Relaxed surfaces of UCoGa5 (P4/mmm)

Miller indices refer to the conventional cell with roughly a = 4.2 Å, c = 6.7 Å. A slab's termination, or an adsorbate's site, needn't be the most stable one. Unless it was free, the lattice is the bulk crystal's, which may come from another functional.

A (001) slab with CH3 added as an adsorbate (1 C, 4 Co, 20 Ga, 3 H and 4 U atoms, net moment 0.4 μB), relaxed in RPBE with the first 19 atoms held:
32
Lattice="6.0694 0 0 0 6.0694 0 0 0 29.0171" pbc="T T F"
Co 3.035 3.035 7.333
Ga 1.391 1.391 7.667
Ga 4.679 1.391 7.667
Ga 1.391 4.679 7.667
Ga 4.679 4.679 7.667
U 3.035 3.035 9.702
U 0 0 9.927
Ga 3.035 0 9.919
Ga 0 3.035 9.919
Ga 1.559 1.559 11.943
Ga 4.51 1.559 11.943
Ga 1.559 4.51 11.943
Ga 4.51 4.51 11.943
Co 0 0 13.167
Co 3.035 3.035 13.346
Ga 1.476 1.476 14.57
Ga 4.594 1.476 14.57
Ga 1.476 4.594 14.57
Ga 4.594 4.594 14.57
Ga 3.082 0.034 16.584
Ga 6.035 2.988 16.588
U 3.003 3.065 16.585
U 0.051 6.017 16.819
Ga 1.662 1.637 18.784
Ga 4.411 1.669 18.812
Ga 4.418 4.422 18.779
Co 6.053 0.017 19.07
Ga 1.676 4.388 19.357
C 1.951 4.083 21.37
H 2.714 3.321 21.572
H 0.996 3.765 21.81
H 2.255 5.031 21.834

A (001) slab with CH3 added as an adsorbate (1 C, 4 Co, 20 Ga, 3 H and 4 U atoms, net moment 0.5 μB), relaxed in RPBE with the first 19 atoms held:
32
Lattice="6.0694 0 0 0 6.0694 0 0 0 29.0171" pbc="T T F"
Co 3.035 3.035 7.333
Ga 1.391 1.391 7.667
Ga 4.679 1.391 7.667
Ga 1.391 4.679 7.667
Ga 4.679 4.679 7.667
U 3.035 3.035 9.702
U 0 0 9.927
Ga 3.035 0 9.919
Ga 0 3.035 9.919
Ga 1.559 1.559 11.943
Ga 4.51 1.559 11.943
Ga 1.559 4.51 11.943
Ga 4.51 4.51 11.943
Co 0 0 13.167
Co 3.035 3.035 13.346
Ga 1.476 1.476 14.57
Ga 4.594 1.476 14.57
Ga 1.476 4.594 14.57
Ga 4.594 4.594 14.57
U 3.06 3.01 16.614
Ga 0.029 3.05 16.596
Ga 3.018 6.042 16.596
U 6.046 0.022 16.782
Ga 1.658 1.587 18.784
Ga 4.477 4.419 18.787
Ga 1.596 4.467 18.77
Ga 4.409 1.663 18.855
Co 6.056 0.015 19.378
C 4.939 1.143 20.917
H 5.675 0.396 21.305
H 3.959 0.859 21.32
H 5.238 2.121 21.314

A (001) slab (4 Co, 20 Ga and 4 U atoms), relaxed in RPBE with the first 19 atoms held:
28
Lattice="6.0694 0 0 0 6.0694 0 0 0 29.0171" pbc="T T F"
Co 3.035 3.035 7.333
Ga 1.391 1.391 7.667
Ga 4.679 1.391 7.667
Ga 1.391 4.679 7.667
Ga 4.679 4.679 7.667
U 3.035 3.035 9.702
U 0 0 9.927
Ga 3.035 0 9.919
Ga 0 3.035 9.919
Ga 1.559 1.559 11.943
Ga 4.51 1.559 11.943
Ga 1.559 4.51 11.943
Ga 4.51 4.51 11.943
Co 0 0 13.167
Co 3.035 3.035 13.346
Ga 1.476 1.476 14.57
Ga 4.594 1.476 14.57
Ga 1.476 4.594 14.57
Ga 4.594 4.594 14.57
Ga 3.034 0 16.587
Ga 0 3.036 16.587
U 3.034 3.035 16.582
U 6.069 0.001 16.81
Ga 1.646 1.645 18.843
Ga 4.426 1.644 18.843
Ga 1.647 4.426 18.842
Ga 4.427 4.424 18.843
Co 0.003 6.068 19.18
